Relaxed structures: I-4 ZnIn2Te4(100) on P42/mnm TiO2(110)

1 cell of ZnIn2Te4(100) on 4 of TiO2(110), with [010] along [001]; the film is strained by +4.8% and −3.9% in the plane and +0.2% along its normal. The learned potential PET-MAD placed the film on the substrate, for up to three pairs of terminations. DFT then relaxed up to 6 Å on each side of the interface, with the rest of the substrate held and the rest of the film rigid, and the same atoms of each slab alone.

The interface (16 In, 96 O, 32 Te, 48 Ti and 8 Zn atoms), relaxed in r2SCAN+rVV10:
200
Lattice="5.9148 0 0 0 12.9754 0 0 0 60.48" pbc="T T F"
O 0.01 6.484 7.859
O 2.968 6.484 7.859
O 0.01 12.972 7.859
O 2.968 12.972 7.859
Ti 1.497 0.003 8.921
Ti 4.454 0.003 8.921
Ti 1.497 6.491 8.921
Ti 4.454 6.491 8.921
O 1.484 2.026 8.987
O 4.441 2.026 8.987
O 1.485 4.46 8.993
O 4.442 4.46 8.993
O 1.484 8.514 8.987
O 4.441 8.514 8.987
O 1.485 10.948 8.993
O 4.442 10.948 8.993
Ti 0.004 3.245 9.315
Ti 2.961 3.245 9.315
Ti 0.004 9.732 9.315
Ti 2.961 9.732 9.315
O 0 0.003 10.398
O 2.958 0.003 10.398
O 0 6.491 10.398
O 2.958 6.491 10.398
O 0 3.242 11.112
O 2.957 3.242 11.112
O 0 9.73 11.112
O 2.957 9.73 11.112
Ti 0.012 -0.001 12.25
Ti 2.969 -0.001 12.25
Ti 0.012 6.487 12.25
Ti 2.969 6.487 12.25
O 1.478 1.298 12.359
O 4.436 1.298 12.359
O 1.478 5.187 12.358
O 4.435 5.187 12.358
O 1.478 7.786 12.359
O 4.436 7.786 12.359
O 1.478 11.675 12.358
O 4.435 11.675 12.358
Ti 1.478 3.243 12.47
Ti 4.436 3.243 12.47
Ti 1.478 9.731 12.47
Ti 4.436 9.731 12.47
O 0 3.244 13.646
O 2.957 3.244 13.646
O 0 9.732 13.646
O 2.957 9.732 13.646
O 0 0 14.35
O 2.957 0 14.35
O 0 6.488 14.35
O 2.957 6.488 14.35
Ti 1.479 0 15.62
Ti 4.436 0 15.62
O 1.479 1.974 15.62
O 4.436 1.974 15.62
Ti 0 3.244 15.62
Ti 2.957 3.244 15.62
O 1.479 4.514 15.62
O 4.436 4.514 15.62
Ti 1.479 6.488 15.62
Ti 4.436 6.488 15.62
O 1.479 8.462 15.62
O 4.436 8.462 15.62
Ti 0 9.732 15.62
Ti 2.957 9.732 15.62
O 1.479 11.001 15.62
O 4.436 11.001 15.62
O 0 0 16.89
O 2.957 0 16.89
O 0 6.488 16.89
O 2.957 6.488 16.89
O 0 3.244 17.594
O 2.957 3.244 17.594
O 0 9.732 17.594
O 2.957 9.732 17.594
Ti 0 0 18.864
Ti 2.957 0 18.864
O 1.479 1.27 18.864
O 4.436 1.27 18.864
Ti 1.479 3.244 18.864
Ti 4.436 3.244 18.864
O 1.479 5.218 18.864
O 4.436 5.218 18.864
Ti 0 6.488 18.864
Ti 2.957 6.488 18.864
O 1.479 7.758 18.864
O 4.436 7.758 18.864
Ti 1.479 9.732 18.864
Ti 4.436 9.732 18.864
O 1.479 11.705 18.864
O 4.436 11.705 18.864
O 0 3.244 20.134
O 2.957 3.244 20.134
O 0 9.732 20.134
O 2.957 9.732 20.134
O 0 0 20.838
O 2.957 0 20.838
O 0 6.488 20.838
O 2.957 6.488 20.838
Ti 1.476 6.441 22.021
Ti 4.434 6.441 22.022
Ti 1.486 12.929 22.036
Ti 4.423 12.928 22.042
O 1.485 1.964 22.117
O 4.433 1.962 22.121
O 1.479 4.551 22.099
O 4.44 4.551 22.102
O 1.481 8.437 22.102
O 4.435 8.438 22.107
O 1.475 11.022 22.11
O 4.442 11.024 22.117
Ti 2.954 3.213 22.201
Ti 5.913 3.205 22.204
Ti 2.952 9.695 22.196
Ti 5.912 9.692 22.194
O 0.008 0.032 23.362
O 0.002 6.497 23.388
O 2.957 6.503 23.384
O 2.952 12.971 23.385
O 0.007 3.277 24.063
O 2.958 3.307 24.067
O 0.01 9.695 24.068
O 2.949 9.725 24.064
Ti 5.901 0.04 25.167
Ti 0.002 6.508 25.189
Ti 2.956 6.529 25.184
Ti 2.938 0.02 25.259
O 4.418 1.262 25.418
O 4.482 11.754 25.371
O 1.487 1.258 25.474
Ti 1.492 3.279 25.527
Ti 4.432 3.289 25.504
O 1.486 5.304 25.509
O 4.431 5.307 25.51
O 1.474 7.733 25.522
O 4.439 7.734 25.505
Ti 1.464 9.757 25.519
Ti 4.432 9.758 25.481
O 1.446 11.766 25.455
O 0.004 3.317 26.59
O 2.971 3.256 26.609
O 2.96 9.755 26.593
O 5.897 9.779 26.618
Te 3.411 12.158 28.252
Te 5.334 1.143 28.471
In 5.352 8.698 29.179
In 1.355 12.771 30.085
Zn 4.473 2.787 30.314
Te 5.83 4.874 30.924
Te 2.701 8.049 31.072
Te 5.641 10.956 31.303
Te 2.894 1.42 31.751
In 4.233 6.52 32.774
Zn 1.429 9.619 32.767
In 1.219 3.323 32.882
Te 2.946 11.356 34.147
Te 5.563 1.496 34.291
Te 0.118 7.983 34.439
Te 2.744 4.864 34.574
Zn 4.321 3.192 35.91
In 4.319 9.652 35.906
In 1.366 12.909 35.904
Te 5.903 4.868 37.23
Te 2.606 7.984 37.374
Te 3.076 1.495 37.522
Te 5.702 11.352 37.657
In 1.361 3.165 38.989
In 4.324 6.421 38.986
Zn 1.363 9.68 38.992
Te 2.946 11.356 40.313
Te 5.563 1.496 40.457
Te 0.118 7.983 40.605
Te 2.744 4.864 40.74
Zn 4.321 3.192 42.076
In 4.319 9.652 42.072
In 1.366 12.909 42.069
Te 5.903 4.868 43.395
Te 2.606 7.984 43.54
Te 3.076 1.495 43.688
Te 5.702 11.352 43.823
In 1.361 3.165 45.155
In 4.324 6.421 45.152
Zn 1.363 9.68 45.158
Te 2.946 11.356 46.479
Te 5.563 1.496 46.623
Te 0.118 7.983 46.771
Te 2.744 4.864 46.906
Zn 4.328 3.171 48.235
In 4.309 9.661 48.235
In 1.349 12.89 48.239
Te 5.774 4.991 49.512
Te 2.681 7.841 49.596
Te 3.074 1.475 49.897
Te 5.71 11.335 50.029
In 1.772 3.686 50.958
Zn 0.97 9.177 50.991
In 4.351 6.538 51.542
Te 2.937 4.739 53.136
Te 5.842 8.225 53.068

The strained slab of I-4 ZnIn2Te4(100) alone (16 In, 32 Te and 8 Zn atoms), relaxed in r2SCAN+rVV10:
56
Lattice="5.9148 0 0 0 12.9754 0 0 0 38.4" pbc="T T F"
Te 2.948 11.312 6.59
Te 0.048 1.863 6.665
In 1.552 0.163 8.149
Zn 4.899 2.79 8.739
In 4.135 10.301 8.771
Te 0.172 4.954 9.691
Te 2.836 8.069 9.82
Te 3.197 1.45 10.134
Te 0.147 11.588 10.205
In 1.582 3.283 11.486
In 4.549 6.514 11.486
Zn 1.571 9.757 11.491
Te 3.156 11.464 12.818
Te 5.774 1.604 12.961
Te 0.329 8.091 13.11
Te 2.955 4.973 13.245
In 1.577 0.042 14.574
Zn 4.532 3.301 14.58
In 4.529 9.761 14.576
Te 0.199 4.976 15.9
Te 2.817 8.092 16.044
Te 3.287 1.604 16.193
Te 5.913 11.46 16.328
In 1.572 3.273 17.66
In 4.535 6.529 17.657
Zn 1.574 9.789 17.663
Te 3.156 11.464 18.983
Te 5.774 1.604 19.128
Te 0.329 8.091 19.276
Te 2.955 4.973 19.411
In 1.577 0.042 20.74
Zn 4.532 3.301 20.746
In 4.529 9.761 20.742
Te 0.199 4.976 22.066
Te 2.817 8.092 22.21
Te 3.287 1.604 22.359
Te 5.913 11.46 22.494
In 1.572 3.273 23.825
In 4.535 6.529 23.823
Zn 1.574 9.789 23.829
Te 3.156 11.464 25.149
Te 5.774 1.604 25.293
Te 0.329 8.091 25.442
Te 2.955 4.973 25.577
In 1.559 0.023 26.91
Zn 4.538 3.28 26.905
In 4.519 9.769 26.906
Te 0.07 5.1 28.182
Te 2.892 7.95 28.267
Te 3.285 1.584 28.568
Te 0.006 11.444 28.7
In 1.983 3.795 29.629
Zn 1.181 9.286 29.662
In 4.562 6.647 30.213
Te 0.138 8.334 31.738
Te 3.147 4.847 31.806
